Relaxed structures from a DFT study of the Si vacancy at the Si core of the Frank partial of vacancy type in SiC (P63mc)

They can include metastable forms and reference structures, such as a clean host or a free molecule. Learned potentials proposed many of the starting structures, and made any amorphous part.

The defect in the dipole's cell (C360Si359), relaxed in r2SCAN:
719
Lattice="15.9459 -19.0004 0.0069 16.0182 19.0004 0.1043 0 0 12.3107" pbc="T T T"
Si 14.164 -8.363 0.032
C 14.189 -6.491 0.052
C 19.488 -6.543 0.069
Si 15.975 -5.954 0.061
Si 21.242 -5.865 0.074
C 16.032 -4.065 0.109
C 21.257 -3.999 0.096
C 10.709 -3.706 0.068
Si 17.797 -3.442 0.115
Si 12.549 -3.336 0.106
C 8.989 2.863 0.12
Si 21.249 3.991 0.148
C 10.689 5.603 0.117
Si 7.117 5.745 0.066
C 16.011 5.929 0.125
C 21.276 5.853 0.107
Si 12.458 6.373 0.12
Si 17.77 6.571 0.116
C 7.128 7.652 0.063
C 12.469 8.252 0.097
C 17.768 8.464 0.091
Si 10.66 8.679 0.087
Si 15.991 9.078 0.091
C 10.664 10.561 0.065
C 17.875 -1.567 0.153
C 12.692 -1.511 0.189
Si 10.981 -0.871 0.237
Si 16.135 -0.937 0.165
Si 21.361 -0.913 0.152
C 16.127 0.929 0.196
Si 14.391 1.549 0.21
Si 19.541 1.551 0.225
C 14.295 3.409 0.164
C 19.493 3.422 0.158
Si 10.734 3.744 0.155
Si 16.033 4.056 0.155
C 11.044 0.918 0.296
C 21.278 0.917 0.306
Si 9.223 1.023 0.399
Si 6.354 0.232 1.223
C 4.491 -0.357 1.343
C 25.258 0.461 1.344
C 7.997 -3.315 1.406
C 2.626 -2.901 1.442
Si 4.455 -2.305 1.416
Si 0.787 0.322 1.423
C 16.781 -16.755 1.467
C 18.617 -14.204 1.517
C 13.231 -14.039 1.498
Si 15.029 -13.494 1.51
Si 20.407 -13.524 1.546
C 15.039 -11.578 1.538
C 9.729 -11.096 1.517
Si 13.285 -10.821 1.534
C 7.942 -8.384 1.5
Si 11.506 -8.144 1.538
C 6.163 -5.672 1.476
Si 7.968 -5.221 1.462
Si 24.23 -1.104 1.539
C 30.89 -0.307 1.535
Si 27.184 0.531 1.477
C 6.348 2.285 1.478
Si 2.663 2.875 1.467
C 20.406 -11.596 1.571
Si 18.597 -11.008 1.556
C 18.773 -9.153 1.575
C 13.254 -8.929 1.555
C 23.926 -8.749 1.6
Si 22.118 -8.307 1.594
C 16.851 -6.395 1.624
C 22.12 -6.437 1.611
C 11.517 -6.262 1.557
Si 18.633 -5.943 1.619
Si 13.337 -5.828 1.594
Si 23.868 -5.712 1.601
C 18.657 -4.058 1.646
C 13.397 -3.981 1.641
C 23.846 -3.891 1.598
Si 20.405 -3.401 1.644
Si 9.816 -3.01 1.611
Si 25.499 -2.977 1.592
C 29.109 -2.934 1.565
C 27.364 2.521 1.561
Si 29.185 3.025 1.573
Si 8.038 3.306 1.632
Si 23.877 3.802 1.577
C 8.028 5.217 1.618
C 23.932 5.649 1.588
Si 25.753 6.005 1.6
Si 9.777 6.095 1.647
Si 20.415 6.51 1.643
C 9.797 7.979 1.628
Si 7.982 8.372 1.605
C 15.123 8.422 1.635
C 20.417 8.392 1.621
Si 23.993 8.726 1.607
Si 13.329 8.94 1.632
Si 18.655 9.078 1.625
C 13.32 10.84 1.608
C 18.64 10.977 1.606
Si 11.511 11.297 1.602
Si 22.2 11.418 1.601
Si 16.857 11.633 1.603
C 11.496 13.213 1.589
C 16.84 13.556 1.582
Si 13.217 14.087 1.58
Si 18.637 14.174 1.575
Si 14.97 16.754 1.553
Si 15.184 -3.422 1.655
C 15.279 -1.556 1.701
C 20.495 -1.541 1.686
Si 13.552 -0.917 1.726
Si 18.734 -0.938 1.696
Si 16.96 1.561 1.734
C 11.68 3.32 1.706
C 16.897 3.438 1.697
C 22.093 3.361 1.691
Si 13.411 3.989 1.698
Si 18.642 4.056 1.692
C 13.372 5.84 1.664
C 18.641 5.932 1.659
Si 15.126 6.536 1.659
C 9.95 -1.179 1.805
C 13.57 0.925 1.759
C 18.698 0.927 1.754
Si 11.83 1.505 1.809
Si 22.168 1.516 1.884
C 8.764 -0.068 2.046
C 7.281 -0.557 2.611
Si 24.478 1.276 2.83
Si 7.179 -2.508 2.9
Si 3.564 0.305 2.916
C 14.039 -16.693 3.002
Si 15.872 -16.1 3.011
C 15.912 -14.176 3.044
Si 12.381 -13.296 3.042
Si 8.843 -7.846 3.04
C 8.83 -5.947 3.018
Si 5.311 -4.946 3.006
C 5.344 -3.002 2.966
C 1.716 -0.325 2.952
C 28.058 -0.27 3.038
C 3.585 2.236 2.998
Si 5.403 2.907 3.026
Si 17.711 -13.559 3.059
C 17.716 -11.639 3.09
C 12.383 -11.382 3.068
Si 15.948 -10.972 3.067
Si 21.263 -10.884 3.12
Si 10.636 -10.566 3.059
C 21.259 -8.996 3.133
C 10.594 -8.674 3.07
Si 14.163 -8.353 3.092
Si 19.469 -8.424 3.136
Si 24.8 -8.042 3.14
C 14.186 -6.482 3.133
C 24.802 -6.171 3.139
Si 10.658 -5.569 3.096
Si 26.522 -5.269 3.135
C 10.708 -3.706 3.146
Si 22.995 -3.316 3.138
C 26.494 -3.339 3.128
Si 28.158 -2.334 3.099
C 23.158 -1.42 3.111
Si 29.959 0.355 3.071
C 24.698 3.094 3.094
Si 26.543 3.326 3.11
C 5.383 4.869 3.079
C 26.6 5.249 3.134
Si 7.117 5.745 3.144
Si 23.074 6.332 3.139
C 7.127 7.653 3.142
C 23.076 8.206 3.145
C 10.664 10.561 3.143
C 21.302 10.849 3.143
C 15.974 10.981 3.147
Si 14.174 11.552 3.142
Si 19.537 11.588 3.141
C 14.147 13.493 3.122
C 19.527 13.508 3.119
Si 15.928 14.188 3.117
C 15.902 16.117 3.095
Si 17.726 16.75 3.083
C 15.842 -9.12 3.247
C 19.491 -6.543 3.159
Si 15.971 -5.934 3.171
Si 21.243 -5.865 3.156
C 16.027 -4.052 3.194
C 21.258 -3.998 3.175
Si 17.796 -3.439 3.191
Si 12.549 -3.335 3.184
C 17.875 -1.565 3.231
Si 16.134 -0.936 3.242
Si 21.362 -0.912 3.231
C 8.989 2.863 3.197
C 14.295 3.409 3.242
C 19.493 3.422 3.236
Si 10.734 3.744 3.233
Si 21.249 3.992 3.226
Si 16.033 4.056 3.232
C 10.689 5.603 3.194
C 16.011 5.929 3.202
C 21.276 5.853 3.184
Si 12.458 6.373 3.198
Si 17.77 6.571 3.194
C 12.469 8.252 3.175
C 17.768 8.464 3.169
Si 10.66 8.679 3.165
Si 21.32 8.958 3.156
Si 15.991 9.078 3.169
C 12.693 -1.51 3.267
Si 10.981 -0.87 3.315
C 16.127 0.929 3.273
Si 14.391 1.549 3.287
Si 19.541 1.551 3.302
C 11.044 0.918 3.373
C 21.278 0.917 3.384
Si 9.223 1.023 3.476
Si 6.354 0.232 4.3
C 4.491 -0.357 4.421
C 25.258 0.462 4.422
C 16.781 -16.754 4.544
Si 7.968 -5.221 4.54
C 7.997 -3.315 4.484
C 2.626 -2.901 4.52
Si 4.455 -2.305 4.494
Si 0.787 0.323 4.5
Si 2.663 2.877 4.545
C 18.616 -14.201 4.595
C 13.231 -14.037 4.575
Si 15.03 -13.49 4.587
Si 20.405 -13.518 4.624
C 15.04 -11.571 4.617
C 20.399 -11.587 4.649
C 9.729 -11.096 4.594
Si 18.606 -10.993 4.635
Si 13.285 -10.818 4.611
C 13.251 -8.926 4.635
C 7.942 -8.384 4.578
Si 11.504 -8.143 4.618
C 11.514 -6.262 4.636
C 6.163 -5.672 4.553
C 29.109 -2.934 4.643
Si 24.23 -1.104 4.617
C 30.891 -0.307 4.613
Si 27.185 0.532 4.555
C 6.348 2.285 4.556
C 27.364 2.521 4.638
Si 14.971 16.754 4.63
C 18.599 -9.093 4.661
C 23.928 -8.749 4.679
Si 16.841 -8.442 4.656
Si 22.123 -8.305 4.676
C 16.848 -6.561 4.695
C 22.123 -6.437 4.691
Si 18.613 -5.931 4.696
Si 13.333 -5.829 4.674
Si 23.869 -5.711 4.68
C 18.649 -4.061 4.724
C 13.396 -3.981 4.721
C 23.847 -3.891 4.677
Si 15.18 -3.413 4.736
Si 20.399 -3.403 4.722
Si 9.816 -3.01 4.689
Si 25.5 -2.977 4.67
Si 29.186 3.026 4.65
Si 8.038 3.306 4.71
Si 23.877 3.802 4.655
C 8.029 5.217 4.696
C 23.932 5.649 4.665
C 13.372 5.84 4.741
C 18.641 5.932 4.736
Si 25.753 6.005 4.677
Si 9.777 6.095 4.725
Si 15.126 6.536 4.737
Si 20.415 6.51 4.721
C 9.798 7.979 4.706
Si 7.983 8.372 4.683
C 15.123 8.422 4.712
C 20.417 8.392 4.699
Si 23.993 8.726 4.685
Si 13.329 8.94 4.709
Si 18.655 9.078 4.703
C 13.32 10.84 4.685
C 18.64 10.977 4.684
Si 11.511 11.297 4.679
Si 22.2 11.418 4.679
Si 16.857 11.633 4.681
C 11.497 13.213 4.667
C 16.84 13.556 4.66
Si 13.217 14.087 4.658
Si 18.637 14.174 4.653
C 15.278 -1.55 4.781
C 20.493 -1.543 4.763
Si 13.55 -0.914 4.805
Si 18.733 -0.937 4.774
C 13.569 0.927 4.837
C 18.698 0.928 4.831
Si 16.96 1.562 4.812
C 11.68 3.32 4.784
C 16.897 3.438 4.775
C 22.093 3.361 4.769
Si 13.411 3.989 4.776
Si 18.642 4.056 4.77
C 9.95 -1.179 4.883
Si 11.829 1.506 4.887
Si 22.168 1.516 4.962
C 8.764 -0.068 5.124
C 7.281 -0.557 5.689
Si 24.478 1.276 5.908
C 5.344 -3.002 6.044
Si 7.179 -2.508 5.978
C 1.716 -0.325 6.029
Si 3.564 0.305 5.993
C 14.039 -16.692 6.08
Si 15.872 -16.099 6.088
C 15.913 -14.173 6.121
Si 17.712 -13.555 6.137
Si 12.381 -13.296 6.119
C 12.382 -11.382 6.145
Si 10.635 -10.567 6.137
C 10.593 -8.675 6.15
Si 8.842 -7.846 6.118
C 8.83 -5.947 6.097
Si 5.311 -4.945 6.084
C 28.058 -0.27 6.116
Si 29.959 0.355 6.148
C 3.585 2.237 6.075
Si 5.403 2.908 6.103
C 17.717 -11.635 6.167
Si 15.942 -10.967 6.159
Si 21.264 -10.885 6.197
C 15.935 -9.072 6.19
C 21.254 -8.996 6.207
Si 14.176 -8.364 6.177
Si 19.476 -8.433 6.205
Si 24.801 -8.042 6.219
C 14.195 -6.486 6.208
C 19.484 -6.545 6.23
C 24.803 -6.171 6.217
Si 15.981 -5.927 6.232
Si 21.239 -5.865 6.232
Si 10.658 -5.569 6.174
Si 26.523 -5.269 6.212
C 10.708 -3.706 6.225
Si 22.993 -3.316 6.215
C 26.495 -3.339 6.206
Si 28.158 -2.334 6.177
C 23.157 -1.42 6.189
C 24.698 3.094 6.172
Si 26.543 3.326 6.188
C 5.382 4.871 6.156
C 26.6 5.249 6.212
Si 7.117 5.745 6.221
Si 23.074 6.332 6.216
C 7.127 7.653 6.219
C 23.076 8.206 6.222
C 17.768 8.464 6.246
Si 10.66 8.679 6.242
Si 21.32 8.958 6.233
Si 15.991 9.078 6.247
C 10.665 10.561 6.221
C 21.302 10.849 6.221
C 15.974 10.981 6.224
Si 14.175 11.552 6.22
Si 19.536 11.588 6.218
C 14.147 13.493 6.2
C 19.527 13.508 6.196
Si 15.928 14.188 6.195
C 15.902 16.117 6.172
Si 17.726 16.75 6.16
C 16.031 -4.057 6.266
C 21.255 -3.999 6.252
Si 17.795 -3.436 6.269
Si 12.547 -3.335 6.263
C 17.875 -1.563 6.308
C 12.692 -1.51 6.345
Si 16.134 -0.934 6.321
Si 21.36 -0.913 6.308
C 8.989 2.863 6.275
C 14.295 3.409 6.32
C 19.493 3.422 6.313
Si 10.734 3.744 6.311
Si 21.249 3.992 6.303
Si 16.033 4.056 6.31
C 10.689 5.603 6.272
C 16.011 5.93 6.28
C 21.276 5.853 6.262
Si 12.458 6.373 6.275
Si 17.771 6.571 6.272
C 12.469 8.252 6.253
Si 10.981 -0.87 6.393
C 16.127 0.931 6.352
Si 14.391 1.55 6.365
Si 19.541 1.552 6.38
C 11.044 0.918 6.451
C 21.278 0.917 6.462
Si 9.223 1.023 6.554
Si 6.354 0.232 7.378
C 4.491 -0.356 7.498
C 25.258 0.461 7.5
C 16.781 -16.755 7.621
C 6.162 -5.672 7.631
Si 7.967 -5.221 7.617
C 7.997 -3.315 7.561
C 2.626 -2.901 7.598
Si 4.455 -2.305 7.572
Si 0.787 0.323 7.577
Si 27.185 0.531 7.632
C 6.348 2.286 7.634
Si 2.663 2.877 7.622
C 18.617 -14.2 7.672
C 13.232 -14.038 7.653
Si 15.03 -13.489 7.664
Si 20.405 -13.518 7.701
C 15.041 -11.57 7.693
C 20.401 -11.588 7.728
C 9.728 -11.097 7.672
Si 18.607 -10.996 7.714
Si 13.284 -10.822 7.689
C 18.6 -9.095 7.734
C 13.263 -8.929 7.709
Si 16.833 -8.455 7.73
C 7.94 -8.384 7.656
Si 11.51 -8.146 7.693
C 11.518 -6.263 7.713
Si 13.338 -5.832 7.749
Si 25.499 -2.977 7.748
C 29.11 -2.934 7.721
Si 24.23 -1.104 7.695
C 30.891 -0.307 7.69
C 27.364 2.521 7.716
Si 29.186 3.026 7.728
Si 23.877 3.802 7.732
C 23.932 5.648 7.743
C 11.497 13.213 7.744
C 16.84 13.556 7.737
Si 13.218 14.087 7.736
Si 18.637 14.174 7.73
Si 14.971 16.754 7.708
C 23.927 -8.748 7.755
Si 22.121 -8.306 7.75
C 16.846 -6.566 7.763
C 22.12 -6.438 7.767
Si 18.612 -5.935 7.772
Si 23.868 -5.712 7.756
C 18.648 -4.062 7.801
C 13.398 -3.982 7.797
C 23.846 -3.891 7.754
Si 15.183 -3.417 7.81
Si 20.398 -3.404 7.799
Si 9.815 -3.009 7.766
C 20.492 -1.543 7.841
Si 8.038 3.307 7.788
C 22.092 3.361 7.846
Si 18.642 4.056 7.848
C 8.029 5.217 7.773
C 13.372 5.84 7.819
C 18.641 5.932 7.814
Si 25.753 6.005 7.755
Si 9.777 6.095 7.802
Si 15.126 6.536 7.815
Si 20.415 6.51 7.799
C 9.797 7.979 7.784
Si 7.982 8.373 7.76
C 15.124 8.422 7.79
C 20.417 8.392 7.777
Si 23.992 8.726 7.763
Si 13.33 8.94 7.787
Si 18.655 9.078 7.781
C 13.32 10.84 7.763
C 18.64 10.977 7.761
Si 11.512 11.297 7.757
Si 22.199 11.418 7.757
Si 16.857 11.633 7.759
C 15.279 -1.553 7.857
Si 13.551 -0.915 7.882
Si 18.733 -0.937 7.852
C 13.57 0.926 7.914
C 18.698 0.928 7.909
Si 16.96 1.562 7.89
C 11.68 3.32 7.862
C 16.897 3.438 7.853
Si 13.411 3.989 7.853
C 9.95 -1.179 7.961
Si 11.829 1.506 7.965
Si 22.168 1.516 8.039
C 8.764 -0.068 8.202
C 7.281 -0.557 8.766
Si 24.478 1.276 8.986
C 5.344 -3.002 9.122
Si 7.179 -2.508 9.055
C 1.716 -0.325 9.107
Si 3.564 0.305 9.07
C 14.039 -16.693 9.157
Si 15.872 -16.101 9.165
C 15.913 -14.177 9.197
Si 17.712 -13.558 9.215
Si 12.38 -13.298 9.197
C 17.716 -11.638 9.246
C 12.381 -11.384 9.223
Si 15.941 -10.972 9.239
Si 10.635 -10.568 9.213
C 10.594 -8.676 9.223
Si 8.842 -7.846 9.194
C 8.83 -5.947 9.173
Si 5.311 -4.945 9.162
C 28.058 -0.27 9.194
Si 29.959 0.355 9.226
C 3.585 2.237 9.152
Si 5.403 2.908 9.181
C 24.697 3.094 9.249
C 5.382 4.871 9.233
C 15.902 16.117 9.25
Si 17.726 16.75 9.238
Si 21.265 -10.886 9.275
C 15.934 -9.076 9.254
C 21.255 -8.997 9.282
Si 14.176 -8.367 9.257
Si 19.477 -8.434 9.278
Si 24.802 -8.042 9.295
C 14.196 -6.489 9.285
C 19.483 -6.545 9.306
C 24.803 -6.171 9.294
Si 15.982 -5.931 9.304
Si 21.239 -5.865 9.308
Si 10.659 -5.57 9.25
Si 26.523 -5.269 9.29
C 16.032 -4.061 9.342
C 21.255 -3.999 9.329
C 10.708 -3.706 9.301
Si 17.796 -3.437 9.346
Si 12.548 -3.336 9.339
Si 22.993 -3.317 9.292
C 26.494 -3.339 9.283
Si 28.158 -2.334 9.255
C 23.157 -1.421 9.266
Si 26.542 3.325 9.265
C 26.6 5.248 9.289
C 10.689 5.603 9.35
Si 7.117 5.745 9.299
C 21.276 5.853 9.34
Si 23.074 6.331 9.294
Si 17.771 6.571 9.349
C 7.127 7.653 9.297
C 23.076 8.206 9.3
C 12.469 8.252 9.33
C 17.768 8.464 9.324
Si 10.661 8.679 9.32
Si 21.32 8.958 9.311
Si 15.991 9.078 9.324
C 10.665 10.561 9.297
C 21.302 10.849 9.298
C 15.974 10.981 9.302
Si 14.175 11.552 9.298
Si 19.536 11.588 9.296
C 14.147 13.493 9.278
C 19.527 13.508 9.274
Si 15.928 14.188 9.273
C 17.875 -1.564 9.386
C 12.692 -1.511 9.423
Si 16.135 -0.936 9.398
Si 21.36 -0.913 9.386
C 16.127 0.929 9.429
Si 14.391 1.55 9.443
C 8.989 2.863 9.353
C 14.295 3.409 9.397
C 19.493 3.422 9.391
Si 10.734 3.744 9.388
Si 21.249 3.991 9.381
Si 16.033 4.056 9.388
C 16.011 5.93 9.358
Si 12.458 6.373 9.353
Si 10.981 -0.871 9.471
C 11.044 0.917 9.529
C 21.278 0.916 9.539
Si 19.541 1.551 9.458
Si 9.223 1.023 9.632
Si 6.354 0.232 10.455
C 7.997 -3.315 10.639
Si 4.455 -2.305 10.649
C 4.491 -0.357 10.576
C 25.257 0.461 10.577
C 16.781 -16.755 10.699
C 18.617 -14.203 10.749
C 13.229 -14.042 10.73
Si 15.028 -13.499 10.739
C 9.729 -11.097 10.75
C 7.942 -8.384 10.733
C 6.163 -5.672 10.708
Si 7.968 -5.221 10.694
C 2.626 -2.901 10.675
Si 0.787 0.322 10.655
Si 27.184 0.531 10.71
C 6.348 2.285 10.711
Si 2.663 2.875 10.699
Si 20.405 -13.519 10.779
C 15.035 -11.587 10.763
C 20.401 -11.589 10.805
Si 18.607 -10.998 10.792
Si 13.284 -10.824 10.766
C 18.603 -9.097 10.807
C 13.252 -8.931 10.782
C 23.93 -8.749 10.831
Si 16.844 -8.453 10.804
Si 22.125 -8.305 10.823
Si 11.505 -8.145 10.769
C 16.849 -6.571 10.836
C 22.122 -6.437 10.842
C 11.516 -6.264 10.789
Si 18.613 -5.934 10.849
Si 13.336 -5.833 10.825
Si 23.869 -5.711 10.833
C 23.847 -3.891 10.831
Si 9.816 -3.01 10.844
Si 25.499 -2.977 10.825
C 29.109 -2.934 10.798
Si 24.23 -1.104 10.772
C 30.89 -0.307 10.768
C 27.363 2.52 10.794
Si 29.184 3.024 10.806
Si 23.877 3.802 10.81
C 23.932 5.648 10.821
Si 25.753 6.005 10.833
Si 7.983 8.372 10.838
Si 23.993 8.726 10.84
C 13.32 10.84 10.841
C 18.64 10.977 10.839
Si 11.511 11.297 10.835
Si 22.2 11.418 10.834
Si 16.857 11.633 10.837
C 11.497 13.213 10.822
C 16.84 13.556 10.815
Si 13.217 14.087 10.813
Si 18.637 14.174 10.808
Si 14.971 16.754 10.786
C 18.648 -4.063 10.878
C 13.397 -3.984 10.874
Si 15.182 -3.421 10.885
Si 20.399 -3.404 10.877
C 15.279 -1.556 10.934
C 20.493 -1.543 10.919
Si 18.733 -0.938 10.93
Si 8.038 3.306 10.865
C 11.681 3.32 10.939
C 16.897 3.438 10.931
C 22.092 3.361 10.924
Si 13.411 3.989 10.931
Si 18.642 4.056 10.925
C 8.029 5.217 10.851
C 13.372 5.84 10.897
C 18.641 5.932 10.892
Si 9.777 6.095 10.88
Si 15.126 6.536 10.892
Si 20.415 6.51 10.877
C 9.798 7.979 10.861
C 15.123 8.422 10.868
C 20.417 8.392 10.854
Si 13.329 8.94 10.865
Si 18.655 9.078 10.858
C 9.95 -1.179 11.038
Si 13.551 -0.916 10.96
C 13.57 0.925 10.992
C 18.698 0.927 10.987
Si 11.83 1.505 11.042
Si 16.96 1.561 10.968
Si 22.168 1.516 11.117
C 8.764 -0.068 11.279
C 7.281 -0.557 11.844
Si 7.179 -2.508 12.133
Si 3.564 0.305 12.148
Si 24.478 1.276 12.063
C 14.038 -16.694 12.235
Si 15.871 -16.101 12.244
C 15.834 -9.153 12.177
Si 5.311 -4.946 12.239
C 5.344 -3.002 12.199
C 1.716 -0.325 12.185
C 3.585 2.236 12.23
C 15.911 -14.178 12.276
Si 17.712 -13.563 12.291
Si 12.381 -13.298 12.275
C 17.716 -11.646 12.321
C 12.383 -11.383 12.302
Si 15.942 -10.994 12.319
Si 10.636 -10.567 12.292
C 10.594 -8.675 12.303
Si 19.473 -8.424 12.343
Si 8.843 -7.846 12.272
C 8.83 -5.947 12.251
Si 10.659 -5.569 12.328
Si 28.158 -2.334 12.332
C 23.158 -1.42 12.344
C 28.058 -0.271 12.271
Si 29.958 0.354 12.304
Si 5.403 2.906 12.258
C 24.697 3.094 12.327
Si 26.543 3.325 12.343
C 5.383 4.868 12.31
C 15.902 16.117 12.328
Si 17.726 16.75 12.316
Si 21.264 -10.884 12.352
C 21.262 -8.996 12.354
Si 24.8 -8.042 12.373
C 24.802 -6.171 12.372
Si 26.522 -5.269 12.367
Si 22.994 -3.317 12.369
C 26.494 -3.339 12.361
C 26.6 5.248 12.367
Si 23.074 6.332 12.372
C 23.076 8.206 12.378
Si 21.32 8.958 12.389
C 21.302 10.849 12.376
C 15.974 10.981 12.38
Si 14.174 11.552 12.375
Si 19.537 11.588 12.374
C 14.147 13.493 12.355
C 19.527 13.508 12.352
Si 15.928 14.188 12.35
